Relaxed surfaces of HfGaCo2 (Fm-3m)

Miller indices refer to the conventional cell with roughly a = 6.0 Å. A slab's termination, or an adsorbate's site, needn't be the most stable one. Unless it was free, the lattice is the bulk crystal's, which may come from another functional.

A (110) slab (12 Co, 6 Ga and 6 Hf atoms), relaxed in r2SCAN:
24
Lattice="4.3064 0 0 0 5.8784 0 0 0 25.7659" pbc="T T F"
Hf 0 0 7.479
Co 2.153 1.567 7.55
Ga 0 2.939 7.503
Co 2.153 4.311 7.55
Ga 2.153 0 9.605
Co 0 1.44 9.628
Co 0 4.439 9.628
Hf 2.153 2.939 9.689
Hf 0 0 11.803
Co 2.153 1.461 11.813
Ga 0 2.939 11.806
Co 2.153 4.418 11.813
Ga 2.153 0 13.959
Co 0 1.479 13.953
Hf 2.153 2.939 13.963
Co 0 4.4 13.953
Hf 0 0 16.077
Co 2.153 1.5 16.138
Co 2.153 4.379 16.138
Ga 0 2.939 16.161
Co 0 1.372 18.216
Co 0 4.506 18.216
Ga 2.153 0 18.263
Hf 2.153 2.939 18.286

A (331) slab (32 Co, 16 Ga and 16 Hf atoms, net moment 0.7 μB), relaxed in r2SCAN:
64
Lattice="4.3064 0 0 0 18.1533 0 0 0 26.1558" pbc="T T F"
Hf 0 18.055 7.657
Co 2.153 1.459 7.969
Co 0 10.61 8.007
Ga 0 2.819 8.207
Ga 2.153 11.971 8.269
Co 2.153 4.139 8.568
Co 0 13.267 8.586
Hf 0 5.671 8.846
Hf 2.153 14.83 8.823
Co 2.153 7.194 9.257
Co 0 16.222 9.291
Ga 0 8.549 9.556
Ga 2.153 17.621 9.582
Co 2.153 9.951 9.804
Co 0 0.877 9.933
Hf 2.153 2.324 10.338
Hf 0 11.413 10.361
Co 0 3.796 10.617
Co 2.153 12.902 10.646
Ga 2.153 5.205 10.92
Ga 0 14.271 10.962
Co 0 6.601 11.269
Co 2.153 15.67 11.277
Hf 2.153 8.056 11.661
Hf 0 17.114 11.691
Co 2.153 0.389 12.052
Co 0 9.457 12.061
Ga 0 1.834 12.399
Ga 2.153 10.919 12.38
Co 2.153 3.277 12.734
Co 0 12.349 12.768
Hf 0 4.69 13.06
Hf 2.153 13.765 13.096
Co 2.153 6.106 13.388
Co 0 15.178 13.422
Ga 0 7.536 13.776
Ga 2.153 16.62 13.756
Co 2.153 8.997 14.095
Co 0 18.065 14.104
Hf 2.153 1.341 14.465
Hf 0 10.399 14.495
Co 0 2.785 14.879
Co 2.153 11.854 14.887
Ga 2.153 4.183 15.194
Ga 0 13.249 15.236
Co 0 5.552 15.509
Co 2.153 14.658 15.539
Hf 2.153 7.042 15.794
Hf 0 16.131 15.818
Co 2.153 17.577 16.223
Co 0 8.503 16.352
Ga 0 0.834 16.573
Ga 2.153 9.906 16.6
Co 2.153 2.232 16.865
Co 0 11.261 16.899
Hf 0 3.624 17.333
Hf 2.153 12.784 17.31
Co 2.153 5.187 17.57
Co 0 14.316 17.588
Ga 0 6.484 17.887
Ga 2.153 15.635 17.949
Co 2.153 7.845 18.149
Co 0 16.996 18.187
Hf 2.153 0.4 18.499

A (111) slab (12 Co, 6 Ga and 6 Hf atoms), relaxed in r2SCAN with the first 10 atoms held:
24
Lattice="4.3064 0 0 0 7.287 0 0 0 25.4218" pbc="T T F"
Co 0 2.11 10.974
Co 2.153 5.754 10.974
Hf 2.153 3.296 11.842
Hf 0 6.939 11.842
Co 2.153 0.838 12.711
Co 0 4.481 12.711
Ga 0 2.023 13.579
Ga 2.153 5.667 13.579
Co 2.153 3.209 14.448
Co 0 6.852 14.448
Co 2.153 0.922 7.711
Hf 2.153 5.684 8.45
Hf 0 2.26 8.45
Co 0 7.028 9.208
Co 2.153 3.339 9.322
Ga 0 4.581 10.104
Ga 2.153 0.888 10.154
Hf 0 4.402 15.274
Hf 2.153 0.756 15.411
Co 0 1.973 16.188
Co 2.153 5.543 16.282
Ga 2.153 3.144 16.992
Ga 0 6.837 16.969
Co 0 4.378 17.732

A (210) slab (32 Co, 16 Ga and 16 Hf atoms, net moment 1 μB), relaxed in r2SCAN:
64
Lattice="6.0901 0 0 0 13.2405 0 0 0 25.8153" pbc="T T F"
Co 1.612 11.277 7.667
Co 4.478 11.277 7.667
Hf 0 9.235 8.148
Ga 3.045 9.251 8.147
Ga 0 2.479 8.278
Hf 3.045 2.551 8.256
Co 1.474 0.594 8.852
Co 4.616 0.594 8.852
Co 1.64 7.292 8.917
Co 4.45 7.292 8.917
Hf 0 5.227 9.379
Ga 3.045 5.25 9.504
Ga 0 11.841 9.525
Hf 3.045 11.841 9.609
Co 1.545 3.233 10.162
Co 4.545 3.233 10.162
Co 1.479 9.82 10.202
Co 4.611 9.82 10.202
Ga 0 7.805 10.827
Hf 0 1.206 10.901
Ga 3.045 1.217 10.872
Hf 3.045 7.834 10.919
Co 1.466 5.793 11.499
Co 4.624 5.793 11.499
Co 1.501 12.449 11.593
Co 4.589 12.449 11.593
Ga 0 3.826 12.23
Hf 3.045 3.84 12.24
Hf 0 10.426 12.238
Ga 3.045 10.431 12.228
Co 1.539 1.833 12.894
Co 4.551 1.833 12.894
Co 1.506 8.415 12.922
Co 4.584 8.415 12.922
Hf 0 6.408 13.576
Ga 3.045 6.422 13.586
Ga 0 13.057 13.587
Hf 3.045 13.062 13.577
Co 1.544 11.04 14.223
Co 4.546 11.04 14.223
Co 1.579 4.455 14.316
Co 4.511 4.455 14.316
Hf 0 2.414 14.897
Ga 0 9.031 14.943
Hf 3.045 9.042 14.915
Ga 3.045 2.443 14.988
Co 1.566 0.428 15.613
Co 4.524 0.428 15.613
Co 1.5 7.015 15.653
Co 4.59 7.015 15.653
Hf 0 11.647 16.206
Ga 0 4.998 16.312
Ga 3.045 11.648 16.29
Hf 3.045 5.021 16.436
Co 1.405 2.956 16.898
Co 4.685 2.956 16.898
Co 1.571 9.654 16.963
Co 4.519 9.654 16.963
Ga 3.045 7.769 17.537
Hf 0 7.697 17.56
Ga 0 0.997 17.669
Hf 3.045 1.013 17.667
Co 1.433 12.212 18.149
Co 4.658 12.212 18.149
